Relaxed point defects in CaSiO3 (P-1)

Each is one defect in a periodic cell, named by the atoms that it adds and removes. Nearby atoms may have rearranged, and its site needn't be the most stable one. Unless it was free, the lattice is the bulk crystal's, which may come from another functional.

Cr in place of one Si atom (Ca12CrO36Si11, charge -3, atomic moments summing to 2.6 μB), relaxed in HSE06:
60
Lattice="-0.7362 5.4788 7.6741 6.3461 -1.8405 7.6672 7.0676 7.3199 -0.0054" pbc="T T T"
O 4.908 5.396 0.858
O 7.187 7.235 1.52
O 1.713 1.814 2.242
O 2.826 4.167 2.316
Ca 5.095 3.711 2.373
Si 1.393 0.221 2.454
Si 1.434 3.419 2.581
O 5.076 1.697 3.674
O 5.412 5.531 3.695
O 8.373 7.263 4.005
O 0.988 3.584 4.112
Si 4.957 1.996 5.23
Si 4.956 5.259 5.203
O 4.847 3.595 5.41
Ca 8.337 5.412 5.406
Ca 1.457 5.545 5.4
Ca 8.341 9.134 5.438
O 3.568 5.822 5.645
O 3.587 1.335 5.891
O 10.706 6.025 5.908
O 6.193 1.556 6.146
O 6.165 9.049 6.112
O 6.194 5.607 6.21
O 8.324 3.571 6.776
O 8.73 7.336 6.938
Si 10.334 7.332 6.865
O 1.46 3.593 7.156
Si 2.944 8.221 7.385
Ca 6.22 3.667 7.561
Ca 6.147 10.977 7.627
Ca 6.352 7.313 7.658
Ca 6.575 -0.016 7.752
Cr 9.438 3.185 8.217
O 11.246 7.378 8.18
O 4.086 7.442 8.279
O 3.961 3.642 8.411
Si 2.358 3.627 8.473
O 6.417 5.455 9.104
O 6.542 9.196 9.101
O 6.577 1.958 9.206
O 9.027 4.972 9.322
O 1.964 4.923 9.444
O 9.138 9.61 9.415
Ca 11.213 5.358 9.915
Ca 4.275 5.535 9.87
O 8.094 7.286 9.939
Ca 4.38 1.815 9.959
Si 7.763 5.657 10.01
Si 7.798 8.87 10.041
O 4.32 3.726 11.35
O 11.369 7.29 11.298
O 7.481 5.369 11.557
O 7.625 9.226 11.577
Ca 7.589 7.289 12.894
Si 11.217 7.548 12.868
Si 11.289 10.753 12.904
O 10.953 9.161 13.108
O 9.911 6.801 13.483
O 5.495 3.745 13.842
O 7.948 5.546 14.601

Cr in place of one Si atom (Ca12CrO36Si11, charge -4, atomic moments summing to 3.3 μB), relaxed in HSE06:
60
Lattice="-0.7362 5.4788 7.6741 6.3461 -1.8405 7.6672 7.0676 7.3199 -0.0054" pbc="T T T"
O 5.022 5.458 0.89
O 7.22 7.257 1.512
O 1.737 1.821 2.303
Ca 4.98 3.74 2.313
Si 1.419 0.227 2.456
Si 1.385 3.426 2.648
O 2.759 4.201 2.609
O 5.056 1.712 3.647
O 5.453 5.489 3.721
O 8.383 7.229 3.998
O 0.738 3.532 4.126
Si 4.97 1.964 5.212
Si 4.961 5.22 5.218
Ca 1.444 5.529 5.324
Ca 8.286 5.381 5.394
Ca 8.333 9.116 5.416
O 4.929 3.556 5.469
O 3.539 5.717 5.616
O 3.582 1.323 5.862
O 10.706 6.005 5.902
O 6.19 1.44 6.096
O 6.173 9.035 6.12
O 6.156 5.644 6.241
O 8.171 3.577 6.678
Si 10.336 7.321 6.848
O 8.732 7.33 6.914
O 1.492 3.579 7.141
Si 2.956 8.206 7.4
Ca 6.226 3.644 7.588
Ca 6.183 10.978 7.623
Ca 6.601 -0.028 7.75
Ca 6.374 7.316 7.692
Cr 9.499 3.302 8.091
O 11.248 7.386 8.16
O 4.107 7.379 8.263
O 3.978 3.637 8.42
Si 2.378 3.625 8.463
O 6.433 5.419 9.116
O 6.538 9.224 9.113
O 6.566 1.911 9.202
O 9.073 5.013 9.264
O 1.982 4.927 9.429
O 9.149 9.613 9.403
O 8.078 7.294 9.813
Ca 11.252 5.327 9.928
Ca 4.289 5.543 9.85
Ca 4.401 1.802 9.99
Si 7.804 5.664 9.971
Si 7.805 8.869 10.019
O 11.383 7.254 11.293
O 4.322 3.736 11.351
O 7.558 5.412 11.53
O 7.695 9.183 11.564
Ca 7.607 7.302 12.948
Si 11.227 7.516 12.864
Si 11.288 10.732 12.9
O 10.949 9.135 13.068
O 9.942 6.731 13.462
O 5.496 3.722 13.834
O 7.973 5.493 14.596

Co in place of one Ca atom (Ca11CoO36Si12, charge +1, atomic moments summing to 3.9 μB), loosely relaxed in r2SCAN:
60
Lattice="-0.7362 5.4788 7.6741 6.3461 -1.8405 7.6672 7.0676 7.3199 -0.0054" pbc="T T T"
O 7.259 7.702 1.251
Si 1.451 0.345 2.326
Ca 4.991 3.618 2.277
Si 1.442 3.356 2.373
O 2.089 1.849 2.494
O 5.252 1.795 3.714
O 5.019 5.463 3.752
O 8.058 7.199 3.777
O 1.043 3.781 3.869
Ca 8.341 9.166 5.239
Si 4.975 2.002 5.263
Si 4.92 5.214 5.32
Ca 8.319 5.476 5.301
Si 4.909 9.384 5.3
Ca 1.276 5.516 5.365
O 4.742 3.586 5.6
O 3.587 1.281 5.768
O 10.623 5.978 5.839
O 3.588 5.952 5.983
O 6.207 5.581 6.225
O 6.227 9.021 6.16
O 6.171 1.491 6.283
Si 10.324 7.318 6.761
Si 3.236 7.286 6.937
O 8.731 7.351 6.869
O 1.618 7.303 6.994
O 1.452 3.607 7.084
O 8.53 3.684 7.126
Co 6.257 -0.008 7.588
Ca 6.165 11 7.619
Ca 6.178 3.624 7.659
Ca 6.541 7.314 7.733
O 11.351 7.352 8.035
O 4.15 7.296 8.262
Si 2.338 3.607 8.432
O 3.954 3.612 8.424
O 11.045 3.683 8.445
Si 9.428 3.715 8.462
O 6.523 1.501 8.992
O 6.478 5.276 9.221
O 6.45 9.354 9.224
O 9.021 2.404 9.415
O 1.942 4.937 9.362
O 9.121 5.042 9.419
O 9.081 9.624 9.419
O 7.96 7.32 9.744
Ca 4.332 1.787 9.96
Ca 4.284 5.492 9.966
Ca 11.451 5.457 10.07
Si 7.766 5.725 10.096
Si 7.743 8.908 10.092
O 4.384 3.658 11.381
O 11.306 7.302 11.386
O 7.693 5.503 11.668
O 7.677 9.109 11.675
Si 11.258 10.757 12.932
Ca 7.672 7.307 13.134
O 11.065 9.161 13.265
O 9.953 6.785 13.654
O 5.416 3.949 13.914

Co in place of one Ca atom (Ca11CoO36Si12, charge +3, atomic moments summing to 1.8 μB), loosely relaxed in r2SCAN:
60
Lattice="-0.7362 5.4788 7.6741 6.3461 -1.8405 7.6672 7.0676 7.3199 -0.0054" pbc="T T T"
O 4.721 5.526 0.809
O 7.267 7.798 1.175
Si 1.459 0.359 2.276
Si 1.478 3.301 2.325
Ca 4.989 3.609 2.284
O 2.171 1.822 2.49
Ca 5.155 7.297 2.451
O 5.339 1.814 3.737
O 7.93 7.206 3.679
O 0.955 3.752 3.774
O 5.004 5.459 3.821
Ca 8.309 9.167 5.239
Si 4.974 1.986 5.271
Ca 8.304 5.509 5.291
Si 4.877 5.202 5.394
Ca 1.254 5.454 5.36
O 3.569 1.276 5.704
O 4.763 3.565 5.652
O 10.599 5.981 5.802
O 3.533 5.943 6.028
O 6.194 9.008 6.175
O 6.163 1.43 6.305
O 6.182 5.593 6.268
Si 10.359 7.327 6.722
O 8.773 7.364 6.92
Si 3.168 7.292 6.973
O 1.47 3.573 7.052
O 8.539 3.711 7.118
Co 6.315 -0.002 7.558
Ca 6.175 10.998 7.633
Ca 6.193 3.594 7.674
Ca 6.523 7.351 7.735
O 11.483 7.357 7.95
O 4.092 7.298 8.289
Si 2.355 3.583 8.406
O 3.974 3.616 8.436
Si 9.451 3.721 8.448
O 6.563 1.358 8.899
O 6.462 9.36 9.236
O 1.908 4.902 9.332
O 6.475 5.266 9.257
O 9.012 2.409 9.394
O 9.144 5.049 9.414
O 9.113 9.598 9.399
O 7.952 7.323 9.767
Ca 4.376 1.8 10.002
Ca 4.232 5.514 9.987
Si 7.798 5.728 10.074
Si 7.77 8.923 10.087
O 4.458 3.678 11.405
O 11.24 7.313 11.417
O 7.7 5.474 11.653
O 7.7 9.137 11.671
Si 11.252 10.785 12.947
Si 11.214 7.554 13.001
Ca 7.65 7.341 13.138
O 11.111 9.192 13.303
O 9.898 6.794 13.687
O 5.404 4.06 13.94
O 7.868 5.458 14.666

Co in place of one Ca atom (Ca11CoO36Si12, charge -1, atomic moments summing to 2 μB), loosely relaxed in r2SCAN:
60
Lattice="-0.7362 5.4788 7.6741 6.3461 -1.8405 7.6672 7.0676 7.3199 -0.0054" pbc="T T T"
O 7.201 7.334 1.419
O 2.728 4.174 1.744
Ca 5.008 3.637 2.28
Si 1.411 0.273 2.368
O 1.861 1.844 2.408
Si 1.412 3.412 2.417
O 5.094 1.793 3.677
O 5.075 5.538 3.687
O 8.293 7.18 3.898
O 1.263 3.788 3.975
Si 4.938 2.057 5.246
Si 4.939 5.242 5.245
Ca 8.398 5.437 5.345
Ca 8.4 9.157 5.26
Ca 1.287 5.526 5.449
O 4.596 3.648 5.473
O 3.605 1.301 5.861
O 3.643 5.997 5.937
O 10.673 5.988 5.908
O 6.243 9.067 6.137
O 6.204 1.73 6.182
O 6.234 5.546 6.168
Si 10.337 7.32 6.842
Si 3.293 7.302 6.914
O 8.724 7.331 6.851
O 1.7 7.307 6.992
O 1.449 3.603 7.115
O 8.529 3.661 7.132
Co 6.276 -0.025 7.586
Ca 6.156 3.602 7.644
Ca 6.159 11.028 7.622
Ca 6.567 7.311 7.694
O 4.215 7.312 8.235
O 11.146 7.338 8.219
O 3.942 3.628 8.405
O 11.029 3.649 8.413
Si 2.332 3.644 8.455
Si 9.42 3.656 8.468
O 6.469 1.868 9.175
O 6.467 5.362 9.186
O 6.454 9.261 9.203
O 1.992 4.993 9.362
O 9.077 4.966 9.433
O 9.051 9.679 9.461
O 8.068 7.308 9.761
Ca 4.306 1.755 9.898
Ca 11.409 5.535 9.915
Ca 4.28 5.485 9.961
Si 7.759 5.723 10.093
Si 7.748 8.884 10.097
O 4.291 3.656 11.346
O 11.384 7.281 11.36
O 7.641 5.49 11.659
O 7.632 9.075 11.678
Si 11.27 7.552 12.929
Si 11.257 10.728 12.91
Ca 7.633 7.27 13.19
O 10.928 9.134 13.179
O 9.985 6.779 13.613
O 5.477 3.736 13.822

Co in place of one Ca atom (Ca11CoO36Si12, charge -3, atomic moments summing to 1.9 μB), loosely relaxed in r2SCAN:
60
Lattice="-0.7362 5.4788 7.6741 6.3461 -1.8405 7.6672 7.0676 7.3199 -0.0054" pbc="T T T"
O 7.257 7.256 1.447
O 2.762 4.153 1.622
O 1.84 1.846 2.216
Ca 5.019 3.662 2.223
Si 1.431 0.27 2.427
Si 1.461 3.437 2.398
O 5.121 1.856 3.675
O 5.048 5.464 3.703
O 1.403 3.922 3.882
O 8.33 7.193 3.961
Co 6.956 8.458 4.585
Si 4.992 2.062 5.257
Si 4.966 5.228 5.271
Ca 1.401 5.409 5.448
Ca 8.463 5.47 5.427
O 4.642 3.64 5.571
O 3.762 1.23 5.915
O 10.756 5.955 5.91
O 3.687 6.009 5.96
O 6.354 1.765 6.094
O 3.678 8.646 6.05
O 6.273 5.538 6.17
O 6.146 9.029 6.333
Si 3.334 7.324 6.933
Si 10.395 7.29 6.868
O 8.818 7.156 7.02
O 1.721 7.305 6.972
O 8.574 3.715 7.111
O 1.445 3.866 7.249
Ca 6.169 10.948 7.53
Ca 6.169 3.623 7.628
Ca 6.592 -0.009 7.672
Ca 6.63 7.359 7.669
O 11.311 7.309 8.206
O 4.201 7.256 8.29
O 11.061 3.74 8.433
O 3.967 3.635 8.462
Si 2.356 3.691 8.528
Si 9.46 3.706 8.454
O 6.501 1.871 9.136
O 6.471 5.295 9.189
O 6.444 9.326 9.224
O 9.054 9.651 9.424
O 9.064 4.966 9.466
O 2.059 4.966 9.563
O 7.89 7.315 9.792
Ca 4.326 5.509 9.986
Ca 11.347 9.043 10.015
Ca 11.371 5.635 10.111
Si 7.735 5.708 10.111
Si 7.734 8.919 10.1
O 4.356 3.696 11.335
O 10.269 7.438 11.303
O 7.603 5.455 11.673
O 7.6 9.2 11.664
Si 11.278 7.446 12.672
Si 11.331 10.698 12.885
Ca 7.893 7.341 12.996
O 11.098 9.112 13.119
O 5.545 3.796 13.786

Co in place of one Ca atom (Ca11CoO36Si12, charge -2, atomic moments summing to 1.1 μB), loosely relaxed in r2SCAN:
60
Lattice="-0.7362 5.4788 7.6741 6.3461 -1.8405 7.6672 7.0676 7.3199 -0.0054" pbc="T T T"
O 7.262 7.382 1.549
O 2.764 4.12 1.613
Ca 4.998 3.644 2.21
Si 1.473 0.369 2.509
O 1.858 1.973 2.487
O 5.041 1.857 3.646
O 5.048 5.494 3.671
O 0.41 3.511 3.955
O 8.353 7.276 4.032
Si 4.921 2.075 5.22
Si 4.896 5.257 5.243
Ca 1.314 1.96 5.391
Ca 8.377 5.449 5.37
O 4.596 3.652 5.538
O 3.623 1.286 5.868
O 3.65 6.028 5.947
O 10.606 5.973 5.953
O 6.228 1.711 6.084
O 6.221 5.569 6.136
O 6.179 9.124 6.182
Si 3.251 7.303 6.888
Si 10.317 7.327 6.88
O 8.71 7.373 6.94
O 8.538 3.643 7.049
O 1.678 7.446 7.046
O 1.474 3.379 7.341
Ca 6.584 -0.044 7.619
Ca 6.144 3.622 7.6
Ca 6.533 7.337 7.68
Ca 6.287 11.029 7.659
O 4.195 7.328 8.209
O 11.222 7.328 8.2
O 11.067 3.646 8.325
Si 9.448 3.616 8.376
Si 2.368 3.584 8.637
O 3.979 3.609 8.551
O 6.503 1.824 8.994
O 6.476 5.412 9.1
O 6.516 9.215 9.216
O 9.107 4.975 9.297
O 2.005 5.003 9.472
O 9.133 9.653 9.707
Ca 11.385 5.496 9.896
Ca 4.302 5.555 9.932
O 8.087 7.256 9.931
Si 7.779 5.624 10.038
Si 7.681 1.791 10.148
Ca 4.514 1.846 10.191
Si 7.766 8.847 10.177
O 4.293 3.873 11.427
O 11.363 7.154 11.358
O 7.641 5.301 11.605
Co 7.359 3.416 11.668
O 7.516 9.09 11.734
Si 11.244 7.545 12.9
O 10.85 9.139 12.929
Si 11.215 10.751 12.943
Ca 7.675 7.22 13.057
O 9.952 6.799 13.592
O 5.366 3.677 13.942

Co in place of one Ca atom (Ca11CoO36Si12, atomic moments summing to 2.9 μB), loosely relaxed in r2SCAN:
60
Lattice="-0.7362 5.4788 7.6741 6.3461 -1.8405 7.6672 7.0676 7.3199 -0.0054" pbc="T T T"
O 7.248 7.577 1.332
O 2.693 4.226 1.767
Ca 4.997 3.633 2.28
Si 1.441 0.311 2.367
Si 1.432 3.369 2.406
O 2.035 1.841 2.497
O 5.175 1.796 3.683
O 5.041 5.509 3.72
O 1.11 3.789 3.922
O 8.16 7.178 3.854
Si 4.964 2.024 5.246
Ca 8.368 9.155 5.245
Si 4.928 5.232 5.283
Ca 8.356 5.454 5.327
Si 4.917 9.391 5.287
Ca 1.276 5.52 5.394
O 4.679 3.617 5.535
O 3.598 1.289 5.808
O 10.649 5.985 5.858
O 3.608 5.977 5.96
O 6.235 9.029 6.148
O 6.188 1.6 6.227
O 6.216 5.567 6.201
Si 10.325 7.315 6.8
Si 3.258 7.298 6.925
O 8.721 7.337 6.856
O 1.648 7.312 6.996
O 1.45 3.617 7.1
O 8.528 3.665 7.135
Co 6.309 -0.006 7.609
Ca 6.164 3.596 7.638
Ca 6.162 11.037 7.618
Ca 6.547 7.312 7.713
O 11.253 7.331 8.121
O 4.174 7.305 8.248
Si 2.335 3.618 8.444
O 3.948 3.609 8.412
O 11.035 3.675 8.434
Si 9.422 3.693 8.472
O 6.518 1.595 9.051
O 6.467 5.284 9.206
O 6.446 9.34 9.213
O 1.964 4.945 9.381
O 9.101 5.023 9.419
O 9.069 9.63 9.424
O 7.965 7.314 9.738
Ca 4.327 1.758 9.92
Ca 4.279 5.483 9.964
Ca 11.438 5.507 9.989
Si 7.752 5.719 10.09
Si 7.736 8.902 10.088
O 4.343 3.643 11.355
O 11.321 7.3 11.376
O 7.674 5.5 11.661
O 7.664 9.096 11.67
Si 11.27 10.75 12.917
Ca 7.649 7.297 13.145
O 11.03 9.153 13.248
O 9.961 6.792 13.639
O 5.445 3.882 13.87

Co in place of one Ca atom (Ca11CoO36Si12, charge +2, atomic moments summing to 2.9 μB), loosely relaxed in r2SCAN:
60
Lattice="-0.7362 5.4788 7.6741 6.3461 -1.8405 7.6672 7.0676 7.3199 -0.0054" pbc="T T T"
O 7.265 7.801 1.2
Si 1.474 0.367 2.286
Si 1.472 3.322 2.332
Ca 4.999 3.609 2.276
O 2.155 1.84 2.508
O 5.285 1.782 3.747
O 7.96 7.202 3.686
O 0.962 3.774 3.784
O 5.005 5.427 3.762
Ca 8.311 9.174 5.243
Si 4.958 1.982 5.284
Si 4.92 5.201 5.333
Ca 1.292 5.524 5.342
Ca 8.295 5.48 5.279
Si 4.915 9.397 5.321
O 4.778 3.566 5.639
O 3.563 1.278 5.766
O 10.593 5.979 5.857
O 3.588 5.944 5.989
O 6.205 5.584 6.231
O 6.229 9.025 6.18
O 6.15 1.421 6.32
Si 10.295 7.324 6.775
Si 3.241 7.284 6.943
O 8.703 7.361 6.851
O 1.622 7.295 6.986
O 1.464 3.597 7.053
O 8.534 3.697 7.109
Co 6.25 -0.003 7.586
Ca 6.173 10.966 7.641
Ca 6.193 3.659 7.66
Ca 6.536 7.311 7.747
O 11.324 7.364 8.05
O 4.151 7.29 8.27
Si 2.347 3.594 8.406
O 3.964 3.611 8.434
Si 9.437 3.725 8.444
O 11.054 3.687 8.453
O 6.54 1.378 8.926
O 6.48 5.269 9.233
O 6.457 9.352 9.236
O 1.925 4.927 9.327
O 9.011 2.399 9.377
O 9.126 5.036 9.418
O 9.089 9.621 9.405
O 7.97 7.317 9.743
Ca 4.321 1.8 9.988
Ca 4.29 5.5 9.961
Ca 11.423 5.445 10.123
Si 7.774 5.724 10.095
Si 7.758 8.903 10.093
O 4.415 3.691 11.426
O 11.307 7.325 11.406
O 7.706 5.502 11.669
O 7.706 9.109 11.675
Si 11.236 10.786 12.968
Ca 7.694 7.305 13.127
O 11.115 9.187 13.302
O 9.959 6.793 13.669
O 5.396 4.039 13.962

Co in place of one Ca atom (Ca11CoO36Si12, charge +2, atomic moments summing to 1 μB), loosely relaxed in HSE06:
60
Lattice="-0.7362 5.4788 7.6741 6.3461 -1.8405 7.6672 7.0676 7.3199 -0.0054" pbc="T T T"
O 4.704 5.527 0.807
O 7.256 7.796 1.196
Si 1.459 0.363 2.289
Si 1.468 3.303 2.319
Ca 4.994 3.615 2.281
O 2.157 1.829 2.465
Ca 5.094 7.252 2.507
O 5.313 1.807 3.734
O 7.971 7.22 3.705
O 0.969 3.743 3.776
O 4.974 5.419 3.792
Si 4.984 1.99 5.269
Ca 1.28 5.51 5.309
Ca 8.29 5.475 5.28
Ca 8.301 9.176 5.254
Si 4.891 9.385 5.332
Si 4.896 5.2 5.361
O 3.577 1.28 5.704
O 4.788 3.563 5.66
O 10.613 5.973 5.791
O 3.557 5.943 6.015
O 6.189 5.6 6.237
O 6.209 8.997 6.177
O 6.159 1.413 6.306
Si 10.355 7.32 6.689
O 8.781 7.355 6.899
Si 3.192 7.282 6.964
O 1.461 3.583 7.072
O 8.534 3.701 7.124
Co 6.314 -0.007 7.571
Ca 6.171 10.964 7.65
Ca 6.194 3.662 7.665
Ca 6.528 7.31 7.756
O 11.469 7.347 7.936
O 4.105 7.292 8.284
Si 2.346 3.585 8.422
O 3.961 3.606 8.457
Si 9.434 3.728 8.456
O 6.543 1.358 8.901
O 6.479 5.28 9.231
O 6.455 9.35 9.239
O 1.907 4.906 9.346
O 8.996 2.406 9.386
O 9.124 5.041 9.425
O 9.094 9.605 9.41
O 7.956 7.317 9.763
Ca 4.348 1.82 10.026
Ca 4.292 5.499 9.978
Si 7.771 5.722 10.1
Si 7.755 8.905 10.095
O 4.477 3.669 11.419
O 11.266 7.317 11.417
O 7.705 5.49 11.67
O 7.697 9.124 11.674
Si 11.27 10.774 12.953
Ca 7.68 7.311 13.103
O 11.135 9.182 13.307
O 9.928 6.786 13.689
O 5.404 4.049 13.965
O 7.898 5.457 14.658

Co in place of one Ca atom (Ca11CoO36Si12, charge +1, atomic moments summing to 3.9 μB), relaxed in HSE06:
60
Lattice="-0.7362 5.4788 7.6741 6.3461 -1.8405 7.6672 7.0676 7.3199 -0.0054" pbc="T T T"
O 7.256 7.712 1.245
Si 1.443 0.353 2.323
Ca 4.992 3.618 2.274
Si 1.438 3.352 2.372
O 2.085 1.849 2.487
O 5.253 1.798 3.717
O 5.03 5.452 3.757
O 8.043 7.208 3.769
O 1.047 3.775 3.868
Ca 8.337 9.166 5.246
Si 4.976 2 5.264
Si 4.925 5.208 5.322
Ca 8.321 5.477 5.288
Si 4.913 9.387 5.298
Ca 1.281 5.524 5.357
O 4.753 3.582 5.608
O 3.587 1.28 5.754
O 10.627 5.978 5.823
O 3.597 5.955 5.977
O 6.212 5.578 6.22
O 6.228 9.022 6.155
O 6.168 1.48 6.283
Si 10.331 7.316 6.746
Si 3.239 7.285 6.933
O 8.74 7.347 6.857
O 1.623 7.304 6.981
O 1.448 3.611 7.097
O 8.529 3.681 7.139
Co 6.247 -0.007 7.589
Ca 6.163 10.992 7.623
Ca 6.181 3.634 7.664
Ca 6.543 7.313 7.725
O 11.357 7.353 8.015
O 4.151 7.296 8.255
Si 2.333 3.612 8.44
O 3.946 3.615 8.439
Si 9.426 3.714 8.473
O 11.04 3.682 8.46
O 6.521 1.5 8.99
O 6.476 5.287 9.222
O 6.446 9.347 9.227
O 9.015 2.406 9.426
O 1.932 4.936 9.372
O 9.112 5.036 9.429
O 9.07 9.631 9.425
O 7.964 7.321 9.746
Ca 4.323 1.79 9.965
Ca 4.287 5.49 9.973
Ca 11.443 5.446 10.092
Si 7.762 5.728 10.097
Si 7.739 8.906 10.093
O 4.404 3.655 11.381
O 11.311 7.305 11.386
O 7.683 5.507 11.667
O 7.669 9.104 11.673
Si 11.264 10.758 12.929
Ca 7.684 7.306 13.136
O 11.075 9.163 13.264
O 9.962 6.78 13.649
O 5.412 3.955 13.917

Co in place of one Ca atom (Ca11CoO36Si12, atomic moments summing to 2.9 μB), relaxed in HSE06:
60
Lattice="-0.7362 5.4788 7.6741 6.3461 -1.8405 7.6672 7.0676 7.3199 -0.0054" pbc="T T T"
O 7.239 7.559 1.346
O 2.689 4.227 1.773
Ca 4.996 3.634 2.274
Si 1.437 0.311 2.367
Si 1.429 3.365 2.402
O 2.026 1.839 2.485
O 5.17 1.802 3.686
O 5.057 5.505 3.72
O 1.117 3.778 3.92
O 8.161 7.19 3.855
Si 4.959 2.03 5.247
Si 4.934 5.23 5.279
Ca 8.362 5.459 5.321
Ca 8.372 9.154 5.257
Si 4.921 9.394 5.284
Ca 1.283 5.523 5.389
O 4.673 3.621 5.531
O 3.598 1.29 5.802
O 10.655 5.992 5.849
O 3.619 5.982 5.949
O 6.237 9.032 6.142
O 6.188 1.609 6.216
O 6.221 5.561 6.195
Si 10.334 7.319 6.796
Si 3.263 7.297 6.916
O 8.731 7.336 6.851
O 1.658 7.307 6.981
O 1.446 3.621 7.115
O 8.525 3.666 7.145
Co 6.308 -0.015 7.61
Ca 6.163 3.6 7.642
Ca 6.162 11.03 7.623
Ca 6.548 7.311 7.703
O 11.257 7.342 8.112
O 4.178 7.303 8.237
O 3.942 3.613 8.424
O 11.027 3.672 8.444
Si 2.331 3.621 8.454
Si 9.417 3.692 8.479
O 6.511 1.603 9.056
O 6.465 5.294 9.205
O 6.444 9.33 9.217
O 1.963 4.942 9.396
O 9.089 5.016 9.427
O 9.059 9.636 9.431
O 7.968 7.314 9.743
Ca 4.317 1.76 9.917
Ca 4.282 5.482 9.97
Ca 11.425 5.503 10
Si 7.747 5.722 10.09
Si 7.733 8.899 10.09
O 4.36 3.639 11.358
O 11.33 7.304 11.375
O 7.659 5.502 11.658
O 7.654 9.094 11.67
Si 11.271 10.748 12.917
Ca 7.657 7.293 13.149
O 11.031 9.154 13.245
O 9.971 6.787 13.632
O 5.447 3.873 13.868

Co in place of one Ca atom (Ca11CoO36Si12, charge -1, atomic moments summing to 2 μB), relaxed in HSE06:
60
Lattice="-0.7362 5.4788 7.6741 6.3461 -1.8405 7.6672 7.0676 7.3199 -0.0054" pbc="T T T"
O 7.195 7.337 1.437
O 2.72 4.18 1.756
Ca 5.004 3.637 2.268
Si 1.41 0.278 2.376
O 1.867 1.845 2.422
Si 1.412 3.412 2.429
O 5.096 1.796 3.671
O 5.091 5.527 3.688
O 8.278 7.19 3.903
O 1.254 3.782 3.984
Si 4.94 2.059 5.238
Si 4.947 5.239 5.243
Ca 8.401 5.443 5.337
Ca 8.409 9.157 5.274
Ca 1.285 5.534 5.442
O 4.599 3.648 5.463
O 3.615 1.295 5.854
O 3.653 5.997 5.927
O 10.682 5.992 5.893
O 6.249 9.063 6.128
O 6.207 1.742 6.169
O 6.238 5.542 6.167
O 8.723 7.325 6.843
Si 10.336 7.316 6.836
Si 3.297 7.301 6.899
O 1.706 7.307 6.973
O 1.45 3.613 7.13
O 8.53 3.663 7.146
Co 6.268 -0.026 7.575
Ca 6.16 3.595 7.65
Ca 6.165 11.031 7.622
Ca 6.564 7.315 7.693
O 4.214 7.309 8.217
O 11.133 7.331 8.22
O 3.94 3.626 8.414
O 11.027 3.656 8.422
Si 2.332 3.646 8.465
Si 9.42 3.658 8.479
O 6.466 1.863 9.19
O 6.467 5.362 9.187
O 6.45 9.263 9.21
O 1.984 4.988 9.378
O 9.066 4.964 9.442
O 9.04 9.684 9.466
O 8.06 7.31 9.765
Ca 4.297 1.752 9.892
Ca 11.399 5.53 9.926
Ca 4.283 5.482 9.961
Si 7.752 5.727 10.095
Si 7.743 8.884 10.1
O 4.308 3.657 11.344
O 11.394 7.284 11.354
O 7.624 5.498 11.658
O 7.624 9.078 11.678
Si 11.279 7.553 12.921
Si 11.259 10.719 12.901
Ca 7.643 7.268 13.192
O 10.932 9.129 13.176
O 9.998 6.775 13.601
O 5.475 3.723 13.816

Co in place of one Ca atom (Ca11CoO36Si12, charge -2, atomic moments summing to 1.3 μB), relaxed in HSE06:
60
Lattice="-0.7362 5.4788 7.6741 6.3461 -1.8405 7.6672 7.0676 7.3199 -0.0054" pbc="T T T"
O 7.158 7.01 1.645
O 2.702 4.139 1.734
O 1.561 1.861 2.235
Ca 4.978 3.622 2.283
Si 1.369 0.258 2.414
O 4.897 1.824 3.669
O 5.061 5.482 3.703
O 1.4 3.731 4.028
O 8.438 7.287 3.983
Si 4.901 1.936 5.273
Si 4.945 5.162 5.255
Ca 8.387 5.47 5.344
Si 4.967 9.427 5.264
Ca 1.37 5.507 5.445
Ca 8.428 9.183 5.359
O 4.601 3.589 5.507
O 3.677 5.96 5.947
O 3.708 8.594 5.916
O 3.536 1.367 6.048
O 10.603 5.922 6.026
O 6.291 1.877 6.146
Co 6.191 0.008 6.226
O 6.239 5.524 6.161
O 6.268 9.091 6.158
O 1.762 7.316 6.936
Si 3.344 7.287 6.89
O 8.677 7.305 6.878
Si 10.299 7.298 6.933
O 8.527 3.647 7.133
O 1.439 3.67 7.152
Ca 6.137 3.641 7.672
Ca 6.548 7.305 7.697
Ca 6.144 11 7.662
O 4.236 7.307 8.22
O 11.006 3.614 8.43
O 3.918 3.674 8.441
O 10.972 7.291 8.371
Si 9.402 3.627 8.471
Si 2.314 3.712 8.49
O 6.462 5.436 9.222
O 6.429 9.187 9.212
O 6.41 2.184 9.378
O 9.054 4.942 9.418
O 1.991 5.065 9.391
O 8.998 9.738 9.465
O 8.128 7.326 9.806
Ca 4.261 1.744 9.876
Ca 11.378 5.523 9.94
Si 7.704 1.615 10.111
Ca 4.288 5.459 10.068
Si 7.783 5.743 10.097
Si 7.739 8.892 10.102
O 4.141 3.596 11.348
O 11.45 7.304 11.369
O 7.723 5.488 11.658
O 7.62 9.107 11.676
Si 11.198 10.776 12.925
Ca 7.742 7.302 13.183
O 10.915 9.141 13.207
O 5.513 3.611 13.788
